Relaxed structures: C2/c MgGeO3(110) on Cmce Bi2TeO6(111)

2 cells of MgGeO3(110) on 1 of Bi2TeO6(111), with [1-12] along [10-1]; the film is strained by −0.9% and −2.5% in the plane and +1.6% along its normal. The learned potential PET-MAD placed the film on the substrate, for up to three pairs of terminations. DFT then relaxed up to 6 Å on each side of the interface, with the rest of the substrate held and the rest of the film rigid, and the same atoms of each slab alone.

The interface (20 Bi, 24 Ge, 24 Mg, 132 O and 10 Te atoms), relaxed in r2SCAN+rVV10:
210
Lattice="7.591 0 0 -1.8938 8.4611 0 0 0 51.2" pbc="T T F"
O 2.415 4.048 6.528
Bi 3.683 1.996 6.663
Bi -0.098 1.987 6.841
O 1.798 0.801 6.894
O 5.729 0.807 6.865
O 5.335 3.479 7.402
O 1.575 6.793 7.43
O 5.987 6.896 7.669
O -0.036 4.543 7.837
Te 1.942 5.052 8.055
Te 5.71 5.142 8.148
O 3.85 5.539 8.465
O 3.783 1.239 8.696
O -0.043 1.168 8.797
Bi 0.11 8.163 8.761
O 1.984 3.424 9.04
Bi 3.811 8.377 9.046
O 1.662 5.993 9.803
O 5.963 4.871 9.99
Bi 3.697 2.671 10.543
Bi 0.144 2.721 10.58
O 5.632 1.395 10.741
O 1.931 1.419 10.798
O 5.349 7.519 10.87
Te 1.878 5.907 11.744
Te 5.673 5.907 11.744
O -0.031 6.384 11.749
O 2.182 7.759 11.666
O 3.776 5.477 11.843
O 1.599 4.069 11.882
O 5.952 4.194 12.423
O -0.02 1.908 12.664
O 3.776 1.871 12.673
Bi 5.637 0.627 12.922
Bi 1.915 0.644 12.993
O 5.677 6.763 13.494
O 1.882 5.902 13.692
Bi -0.053 3.561 14.194
Bi 3.816 3.577 14.265
O 1.882 2.296 14.522
O 5.677 2.334 14.514
O 3.501 0.011 14.763
O 0.263 0.135 15.305
O 3.784 7.189 15.344
Te 1.886 6.758 15.443
Te 5.681 6.758 15.443
O -0.012 6.328 15.542
O 5.403 4.921 15.581
O 2.164 5.045 16.122
O -0.012 2.722 16.372
O 3.784 2.759 16.363
Bi 1.849 1.478 16.62
Bi 5.718 1.495 16.692
O 1.89 7.614 17.193
O 5.685 6.754 17.391
Bi 3.751 4.412 17.892
Bi 0.029 4.429 17.964
O 5.685 3.148 18.221
O 1.89 3.185 18.213
O 7.305 0.862 18.462
O -0.024 8.051 18.913
O 4.045 1.008 18.975
Te 1.858 7.627 19.176
Te 5.694 7.601 19.161
O 1.639 5.775 19.292
O 3.777 7.255 19.381
O 5.991 5.891 19.821
O 0.034 3.501 19.977
O 3.81 3.564 20.068
Bi 1.944 2.346 20.248
Bi 5.719 2.283 20.239
O -1.752 8.439 20.947
O 1.536 7.724 21.112
Bi 3.812 5.247 21.665
Bi 0.037 5.37 21.749
O 1.864 3.958 21.796
O 5.758 4.03 21.793
O 4.012 1.662 22.379
O 3.77 7.929 22.599
O -0.296 1.664 22.892
Te 5.644 8.276 22.893
O 5.889 6.451 22.989
Te 1.905 8.347 23.015
O 1.839 0.259 23.151
O 1.642 6.541 23.433
O 3.749 4.277 23.567
Bi 1.773 2.933 23.723
Bi 5.562 3.162 23.71
O 0.059 4.367 23.857
O 4.132 0.51 24.794
O 5.181 8.301 24.973
Mg 1.171 5.719 25.282
O 2.032 3.991 25.614
O 0.038 7.235 25.824
Mg 5.745 1.151 25.854
O 4.771 3.043 26.128
Ge -1.581 7.395 26.264
O -0.354 2.33 26.498
O 2.558 6.618 26.487
Ge 3.147 3.235 26.652
Mg 1.488 8.258 26.727
O 5.223 5.892 26.842
O 2.41 1.635 27.001
Mg 6.269 3.988 27.087
O 0.295 4.972 27.496
O 5.019 0.648 27.584
Ge 0.735 1.696 27.673
Ge 3.594 6.021 27.689
O -1.639 8.409 27.776
O 3.213 4.277 28.087
O 0.903 7.455 28.799
O 5.659 3.18 28.873
Ge 0.442 5.731 29.003
Ge 5.167 1.463 29.075
O 0.88 2.472 29.193
O 3.752 6.751 29.223
O -1.236 5.77 29.698
O 3.515 1.557 29.75
Mg 2.524 3.416 29.917
Mg 5.399 7.619 29.879
O 6.216 0.869 30.311
Ge 5.65 4.245 30.328
O 1.444 5.13 30.297
Ge 0.919 8.45 30.291
O 1.186 0.152 30.744
O 4.034 4.386 30.812
Mg 0.238 1.867 31.071
Mg 3.086 6.097 31.071
O 6.748 3.617 31.503
O 2.006 7.848 31.503
O 1.832 2.882 31.806
O 4.681 7.112 31.806
Mg 5.495 0.4 32.237
Mg 0.753 4.631 32.237
O 4.543 2.14 32.556
O -0.199 6.37 32.556
O 7.127 1.366 32.996
Ge 2.918 2.298 33.02
O 2.385 5.596 32.996
Ge 5.767 6.528 33.02
Mg 6.048 3.109 33.41
Mg 1.306 7.339 33.41
O 2.213 0.749 33.592
O 5.062 4.979 33.592
O 0.134 3.981 34.068
O 2.983 8.212 34.068
Ge 0.558 0.805 34.283
Ge 3.407 5.035 34.283
O 2.92 3.314 34.515
O 5.768 7.544 34.515
O 5.488 2.262 35.343
O 0.746 6.493 35.343
Ge 5.002 0.54 35.575
Ge 0.259 4.771 35.575
O 0.684 1.594 35.791
O 3.533 5.824 35.791
O 3.346 0.595 36.266
O 6.195 4.825 36.266
Mg 2.36 2.468 36.45
Mg 5.208 6.699 36.45
Ge 5.488 3.278 36.839
Ge 0.745 7.508 36.839
O 1.281 4.214 36.864
O 4.13 8.444 36.864
O 3.863 3.437 37.304
O -0.879 7.667 37.304
Mg 0.064 0.948 37.622
Mg 2.912 5.178 37.622
O 6.574 2.698 38.054
O 1.832 6.929 38.054
O 1.658 1.963 38.357
O 4.507 6.193 38.357
Mg 0.579 3.712 38.789
Mg 3.427 7.942 38.789
O 4.37 1.221 39.108
O -0.373 5.451 39.108
Ge 2.747 1.345 39.543
Ge 5.595 5.576 39.543
O 6.943 0.474 39.566
O 2.201 4.705 39.566
Mg 5.857 2.174 40.024
Mg 1.115 6.405 40.024
O 4.89 4.039 40.131
O 0.147 8.269 40.131
O -0.096 3.103 40.649
O 2.753 7.333 40.649
Ge 3.236 4.105 40.815
Ge -1.506 8.336 40.815
O 2.756 2.388 41.006
O 5.604 6.618 41.006
O 5.207 1.364 42.016
O 0.464 5.594 42.016
Ge 0.035 3.841 42.191
Ge 2.883 8.071 42.191
O 0.569 0.651 42.32
O 3.418 4.882 42.32
Mg 2.289 1.587 42.831
Mg 5.138 5.818 42.831
O 6.002 3.919 42.981
O 1.26 8.149 42.981
O 1.153 3.138 43.278
O 4.001 7.368 43.278
Ge 5.312 2.335 43.597
Ge 0.57 6.565 43.597
Mg 7.286 0.029 43.984
O 3.651 2.603 44.008
Mg 2.544 4.259 43.984
O -1.091 6.834 44.008
O 6.363 1.552 44.658
O 1.62 5.783 44.658

The strained slab of C2/c MgGeO3(110) alone (24 Ge, 24 Mg and 72 O atoms), relaxed in r2SCAN+rVV10:
120
Lattice="7.591 0 0 -1.8938 8.4611 0 0 0 33.6" pbc="T T F"
O 2.018 4.037 7.067
O 4.867 8.268 7.067
Mg 5.842 1.34 7.732
O 4.731 2.998 7.72
Mg 1.099 5.571 7.732
O -0.011 7.228 7.72
Ge 3.071 3.261 8.133
Ge -1.672 7.492 8.133
O -0.361 2.457 8.456
O 2.488 6.688 8.456
O 2.383 1.675 8.744
O 5.232 5.905 8.744
Mg 6.095 4.006 8.906
Mg 1.352 8.236 8.906
O 4.966 0.719 9.404
O 0.224 4.949 9.404
Ge 0.76 1.753 9.54
Ge 3.609 5.984 9.54
O 3.183 4.228 9.717
O -1.56 8.459 9.717
O 5.616 3.208 10.731
O 0.874 7.439 10.731
Ge 5.147 1.485 10.918
Ge 0.405 5.716 10.918
O 0.899 2.491 11.079
O 3.748 6.721 11.079
O 3.491 1.546 11.598
O -1.251 5.776 11.598
Mg 2.538 3.417 11.711
Mg 5.386 7.647 11.711
Ge 2.786 0.011 12.203
O 6.197 0.887 12.155
Ge 5.635 4.241 12.203
O 1.455 5.118 12.155
O 1.162 0.15 12.652
O 4.011 4.381 12.652
Mg 0.241 1.874 12.934
Mg 3.089 6.105 12.934
O 6.752 3.625 13.366
O 2.009 7.855 13.366
O 1.835 2.889 13.668
O 4.684 7.12 13.668
Mg 5.498 0.407 14.1
Mg 0.756 4.638 14.1
O 4.547 2.147 14.419
O -0.196 6.377 14.419
O 7.13 1.373 14.859
Ge 2.921 2.305 14.883
O 2.388 5.604 14.859
Ge 5.77 6.536 14.883
Mg 6.051 3.116 15.273
Mg 1.309 7.347 15.273
O 2.216 0.756 15.454
O 5.065 4.987 15.454
O 0.137 3.989 15.931
O 2.986 8.219 15.931
Ge 0.561 0.812 16.146
Ge 3.41 5.043 16.146
O 2.923 3.321 16.377
O 5.772 7.552 16.377
O 5.491 2.27 17.206
O 0.749 6.5 17.206
Ge 5.005 0.548 17.438
Ge 0.262 4.778 17.438
O 0.688 1.601 17.653
O 3.536 5.832 17.653
O 3.349 0.602 18.129
O 6.198 4.833 18.129
Mg 2.363 2.475 18.312
Mg 5.211 6.706 18.312
Ge 5.491 3.285 18.701
O 1.284 4.221 18.727
Ge 0.749 7.516 18.701
O 4.133 8.452 18.727
O 3.866 3.444 19.166
O -0.876 7.674 19.166
Mg 0.067 0.955 19.485
Mg 2.916 5.186 19.485
O 6.578 2.706 19.917
O 1.835 6.936 19.917
O 1.662 1.97 20.22
O 4.51 6.201 20.22
Mg 0.582 3.719 20.651
Mg 3.431 7.95 20.651
O 4.373 1.228 20.97
O -0.37 5.459 20.97
O 6.946 0.481 21.429
Ge 2.75 1.353 21.405
O 2.204 4.712 21.429
Ge 5.599 5.583 21.405
Mg 5.861 2.182 21.886
Mg 1.118 6.412 21.886
O 4.893 4.046 21.994
O 0.15 8.277 21.994
O -0.093 3.11 22.512
O 2.756 7.341 22.512
Ge 3.239 4.113 22.678
Ge -1.503 8.343 22.678
O 2.759 2.395 22.868
O 5.608 6.625 22.868
O 5.21 1.371 23.878
O 0.467 5.601 23.878
Ge 0.038 3.848 24.054
Ge 2.887 8.079 24.054
O 0.573 0.659 24.183
O 3.421 4.889 24.183
Mg 2.293 1.595 24.693
Mg 5.141 5.825 24.693
O 6.005 3.926 24.843
O 1.263 8.157 24.843
O 1.156 3.145 25.141
O 4.005 7.375 25.141
Ge 5.316 2.342 25.459
Ge 0.573 6.573 25.459
Mg 7.29 0.036 25.846
Mg 2.547 4.267 25.846
O 3.654 2.611 25.87
O -1.088 6.841 25.87
O 6.366 1.56 26.521
O 1.624 5.79 26.521

The interface (20 Bi, 24 Ge, 24 Mg, 132 O and 10 Te atoms), relaxed in r2SCAN+rVV10:
210
Lattice="7.591 0 0 -1.8938 8.4611 0 0 0 51.84" pbc="T T F"
O 5.007 4.561 6.766
Bi 0.14 1.989 7.246
O 1.85 0.783 7.328
O 5.882 0.809 7.341
Bi 4.16 2.17 7.306
O 1.673 6.871 7.67
O 2.172 3.449 8.133
O -0.099 4.643 8.163
O 5.749 6.951 8.404
Te 5.538 5.077 8.467
Te 1.807 5.241 8.473
O 5.341 3.182 8.903
O 3.663 5.498 9.095
O 3.793 1.149 9.213
O 0.042 1.195 9.258
Bi 0.048 8.316 9.286
Bi 3.989 8.23 9.422
O 1.301 5.634 10.241
O 5.969 5.063 10.408
Bi 3.827 2.638 10.908
Bi 0.008 2.745 11.042
O 1.903 1.464 11.153
O 5.691 1.461 11.237
O 5.313 7.604 11.406
O 2.243 7.712 11.873
Te 1.878 5.907 12.148
Te 5.673 5.907 12.148
O 3.776 5.477 12.247
O 1.599 4.069 12.285
O -0.013 6.421 12.252
O 5.952 4.194 12.827
O -0.02 1.908 13.068
O 3.776 1.871 13.076
Bi 5.637 0.627 13.325
Bi 1.915 0.644 13.397
O 5.677 6.763 13.898
O 1.882 5.902 14.096
Bi -0.053 3.561 14.597
Bi 3.816 3.577 14.669
O 1.882 2.296 14.926
O 5.677 2.334 14.917
O 3.501 0.011 15.167
O 0.263 0.135 15.708
O 3.784 7.189 15.747
Te 1.886 6.758 15.846
Te 5.681 6.758 15.846
O -0.012 6.328 15.945
O 5.403 4.921 15.984
O 2.164 5.045 16.526
O -0.012 2.722 16.775
O 3.784 2.759 16.767
Bi 1.849 1.478 17.024
Bi 5.718 1.495 17.095
O 1.89 7.614 17.597
O 5.685 6.754 17.795
Bi 3.751 4.412 18.296
Bi 0.029 4.429 18.367
O 5.685 3.148 18.625
O 1.89 3.185 18.616
O 7.305 0.862 18.866
O 4.065 1.019 19.303
O 3.763 7.131 19.491
Te 1.895 7.64 19.551
Te 5.655 7.587 19.584
O -0.021 8.104 19.614
O 1.554 5.82 19.762
O 5.987 5.839 20.147
O 3.794 3.542 20.423
O 0.021 3.57 20.445
Bi 5.644 2.33 20.634
Bi 1.961 2.369 20.683
O 5.343 8.172 21.427
O 2.184 7.896 21.469
Bi -0.061 5.284 22
O 1.968 4.057 22.195
O 5.638 4.061 22.203
Bi 3.821 5.444 22.265
O 0.3 1.787 22.868
O -0.012 7.937 23.013
O 3.509 1.637 23.081
Te 1.875 8.264 23.346
Te -1.865 8.44 23.4
O 5.676 0.342 23.555
O 2.181 6.483 23.718
O 5.432 6.609 23.732
O -0.077 4.279 23.976
Bi 5.585 3.003 24.113
Bi 1.705 3.173 24.1
O 3.906 4.452 24.241
O 0.365 0.542 25.199
O 1.42 8.455 25.395
Mg 4.98 5.796 25.657
O 5.811 4.054 26.016
O 3.853 7.31 26.224
Mg 1.953 1.237 26.281
O 0.971 3.113 26.525
Ge 2.231 7.475 26.653
O 3.439 2.417 26.919
O -1.228 6.687 26.876
Ge -0.653 3.312 27.052
Mg 5.292 8.326 27.141
O 1.435 5.976 27.23
O 6.211 1.708 27.404
Mg 2.474 4.074 27.483
O 4.093 5.051 27.902
O 1.225 0.719 27.997
Ge 4.535 1.772 28.078
Ge -0.192 6.099 28.084
O 4.061 0.021 28.173
O -0.573 4.355 28.485
O 4.708 7.533 29.202
O 1.868 3.261 29.275
Ge 4.243 5.809 29.407
Ge 1.376 1.544 29.482
O 4.685 2.547 29.598
O -0.035 6.826 29.62
O 2.566 5.85 30.102
O -0.275 1.637 30.157
Mg 6.327 3.495 30.32
Mg 1.61 7.697 30.278
Ge 6.614 0.067 30.694
O 2.428 0.947 30.714
Ge 1.861 4.325 30.731
O 5.247 5.209 30.7
O 4.987 0.229 31.146
O 0.245 4.464 31.215
Mg 4.04 1.945 31.473
Mg -0.702 6.176 31.473
O 2.96 3.696 31.905
O 5.809 7.926 31.905
O 5.635 2.96 32.208
O 0.893 7.19 32.208
Mg 1.707 0.478 32.639
Mg 4.556 4.709 32.639
O 0.755 2.218 32.958
O 3.604 6.448 32.958
O 3.339 1.444 33.398
Ge 6.721 2.376 33.422
O 6.188 5.674 33.398
Ge 1.979 6.606 33.422
Mg 2.26 3.187 33.812
Mg 5.108 7.418 33.812
O 6.016 0.827 33.994
O 1.273 5.058 33.994
O 3.937 4.059 34.47
O -0.806 8.29 34.47
Ge 4.361 0.883 34.685
Ge -0.382 5.113 34.685
O 6.723 3.392 34.917
O 1.98 7.622 34.917
O 1.7 2.341 35.745
O 4.548 6.571 35.745
Ge 1.214 0.619 35.977
Ge 4.062 4.849 35.977
O 4.487 1.672 36.193
O -0.255 5.903 36.193
O 7.149 0.673 36.668
O 2.407 4.904 36.668
Mg 6.162 2.546 36.852
Mg 1.42 6.777 36.852
Ge 1.699 3.356 37.24
Ge 4.548 7.587 37.24
O 2.235 0.061 37.267
O 5.084 4.292 37.267
O 0.075 3.515 37.706
O 2.923 7.745 37.706
Mg 3.866 1.026 38.024
Mg -0.876 5.257 38.024
O 2.786 2.777 38.456
O 5.635 7.007 38.456
O 5.461 2.041 38.759
O 0.719 6.271 38.759
Mg 4.382 3.79 39.191
Mg -0.361 8.021 39.191
O 0.581 1.299 39.51
O 3.43 5.529 39.51
Ge 6.55 1.423 39.945
Ge 1.807 5.654 39.945
O 3.155 0.552 39.968
O 6.004 4.783 39.968
Mg 2.069 2.252 40.425
Mg 4.918 6.483 40.425
O 1.101 4.117 40.533
O 3.95 8.348 40.533
O 3.707 3.181 41.051
O -1.036 7.412 41.051
Ge -0.552 4.184 41.217
Ge 2.297 8.414 41.217
O 6.559 2.466 41.408
O 1.816 6.696 41.408
O 1.418 1.442 42.418
O 4.267 5.672 42.418
Ge 3.838 3.919 42.593
Ge -0.905 8.15 42.593
O 4.372 0.73 42.722
O -0.37 4.96 42.722
Mg 6.092 1.665 43.233
Mg 1.35 5.896 43.233
O 2.214 3.997 43.383
O 5.062 8.228 43.383
O 4.955 3.216 43.68
O 0.213 7.446 43.68
Ge 1.524 2.413 43.999
Ge 4.373 6.644 43.999
Mg 3.498 0.107 44.386
O -0.137 2.682 44.41
Mg 6.347 4.338 44.386
O 2.711 6.912 44.41
O 2.574 1.631 45.06
O 5.423 5.861 45.06
